Relaxed structures: CaAuSb

Films of CaAuSb with (11-20) faces were cut to different thicknesses. Each has the bulk's composition, and bare surfaces. The in-plane lattice was held at the bulk's, and all atoms relaxed.

CaAuSb (P63mc), relaxed in PBEsol (Quantum ESPRESSO):
{"group": "P6_3mc", "cell": {"a": 4.652, "c": 7.586}, "sites": [["Au", "2b", "1/3", "2/3", 0.1914], ["Ca", "2a", 0, 0, 0.0001], ["Sb", "2b", "1/3", "2/3", 0.7817]]}

CaAuSb (P63mc), relaxed in AM05 (SIESTA):
{"group": "P6_3mc", "cell": {"a": 4.691, "c": 7.563}, "sites": [["Au", "2b", "1/3", "2/3", 0.1921], ["Ca", "2a", 0, 0, 0.4986], ["Sb", "2b", "1/3", "2/3", 0.7825]]}

The (11-20) surface of CaAuSb (P63mc), 4.6 Å film, relaxed in PBEsol (Quantum ESPRESSO):
12
Lattice="7.5871 0 0 0 8.0567 0 0 0 15.3246" pbc="T T F"
Sb 1.549 1.306 6.321
Sb 5.342 6.751 6.321
Ca 0.056 4.001 6.636
Ca 3.85 4.056 6.636
Au 6.186 1.334 6.766
Au 2.392 6.723 6.766
Au 2.392 2.694 8.559
Au 6.186 5.362 8.559
Ca 3.85 0.028 8.689
Ca 0.056 8.029 8.689
Sb 5.342 2.722 9.004
Sb 1.549 5.334 9.004

The (11-20) surface of CaAuSb (P63mc), 4.6 Å film, relaxed in r2SCAN (VASP) (doubtful):
12
Lattice="8.1012 0 0 0 8.0519 0 0 0 15.3246" pbc="T T F"
Sb 2.097 1.455 6.239
Sb 6.147 6.597 6.239
Au 6.15 1.237 6.736
Au 2.099 6.815 6.736
Ca 0.072 4.025 6.893
Ca 4.123 4.027 6.893
Ca 4.123 0.001 8.431
Ca 0.072 8.051 8.431
Au 2.099 2.789 8.588
Au 6.15 5.263 8.588
Sb 6.147 2.571 9.086
Sb 2.097 5.481 9.086

The (11-20) surface of CaAuSb (P63mc), 4.6 Å film, relaxed in AM05 (SIESTA):
12
Lattice="7.5618 0 0 0 8.125 0 0 0 15.3246" pbc="T T F"
Sb 1.575 1.35 6.266
Sb 5.355 6.775 6.266
Au 6.13 1.377 6.711
Ca 0.06 4.041 6.714
Ca 3.841 4.084 6.714
Au 2.349 6.748 6.711
Ca 3.841 0.022 8.61
Au 2.349 2.686 8.614
Au 6.13 5.439 8.614
Ca 0.06 8.103 8.61
Sb 5.355 2.713 9.059
Sb 1.575 5.412 9.059

The (11-20) surface of CaAuSb (P63mc), 7.0 Å film, relaxed in PBEsol (Quantum ESPRESSO):
18
Lattice="7.5871 0 0 0 8.0567 0 0 0 17.6493" pbc="T T F"
Sb 1.565 1.425 6.243
Sb 5.359 6.632 6.243
Au 6.431 1.072 6.653
Ca 3.668 3.918 6.742
Ca 7.462 4.138 6.742
Au 2.637 6.985 6.653
Ca 3.983 0.204 8.825
Au 1.808 2.464 8.825
Sb 5.632 2.728 8.825
Sb 1.838 5.329 8.825
Au 5.602 5.593 8.825
Ca 0.19 7.852 8.825
Ca 3.668 3.918 10.908
Ca 7.462 4.138 10.908
Au 6.431 1.072 10.997
Au 2.637 6.985 10.997
Sb 1.565 1.425 11.406
Sb 5.359 6.632 11.406

The (11-20) surface of CaAuSb (P63mc), 7.0 Å film, relaxed in AM05 (SIESTA):
18
Lattice="7.5618 0 0 0 8.125 0 0 0 17.6493" pbc="T T F"
Sb 1.576 1.462 6.184
Sb 5.357 6.663 6.184
Au 6.393 1.093 6.638
Au 2.612 7.032 6.638
Ca 3.676 3.916 6.753
Ca 7.457 4.209 6.753
Ca 3.955 0.235 8.825
Au 1.716 2.458 8.825
Sb 5.676 2.748 8.825
Sb 1.895 5.377 8.825
Au 5.497 5.667 8.825
Ca 0.174 7.89 8.825
Ca 3.676 3.916 10.896
Ca 7.457 4.209 10.896
Au 6.393 1.093 11.012
Au 2.612 7.032 11.012
Sb 1.576 1.462 11.465
Sb 5.357 6.663 11.465

The (11-20) surface of CaAuSb (P63mc), 9.3 Å film, relaxed in PBEsol (Quantum ESPRESSO):
24
Lattice="7.5871 0 0 0 8.0567 0 0 0 19.9739" pbc="T T F"
Sb 1.625 1.423 6.308
Sb 5.419 6.634 6.308
Au 6.487 1.069 6.643
Au 2.694 6.988 6.643
Ca 3.675 4.03 6.69
Ca 7.469 4.026 6.69
Sb 5.474 2.667 8.733
Sb 1.68 5.389 8.733
Au 2.066 2.59 8.8
Au 5.86 5.467 8.8
Ca 3.84 0.039 8.957
Ca 0.047 8.018 8.957
Ca 0.047 3.989 11.016
Ca 3.84 4.067 11.016
Sb 1.68 1.361 11.241
Au 5.86 1.439 11.174
Au 2.066 6.618 11.174
Sb 5.474 6.696 11.241
Ca 3.675 0.002 13.284
Au 2.694 2.96 13.331
Au 6.487 5.097 13.331
Ca 7.469 8.055 13.284
Sb 5.419 2.606 13.666
Sb 1.625 5.451 13.666

The (11-20) surface of CaAuSb (P63mc), 9.3 Å film, relaxed in AM05 (SIESTA):
24
Lattice="7.5618 0 0 0 8.125 0 0 0 19.9739" pbc="T T F"
Sb 1.628 1.451 6.244
Sb 5.409 6.674 6.244
Au 6.409 1.116 6.619
Au 2.628 7.009 6.619
Ca 3.686 4.062 6.684
Ca 7.466 4.063 6.684
Sb 5.452 2.697 8.744
Sb 1.671 5.428 8.744
Au 2.073 2.608 8.778
Au 5.854 5.517 8.778
Ca 3.843 0.029 8.909
Ca 0.062 8.096 8.909
Ca 0.062 4.034 11.065
Ca 3.843 4.091 11.065
Sb 1.671 1.366 11.23
Au 5.854 1.455 11.196
Au 2.073 6.67 11.196
Sb 5.452 6.759 11.23
Ca 3.686 0 13.29
Ca 7.466 0 13.29
Au 2.628 2.946 13.355
Au 6.409 5.179 13.355
Sb 5.409 2.611 13.729
Sb 1.628 5.514 13.729
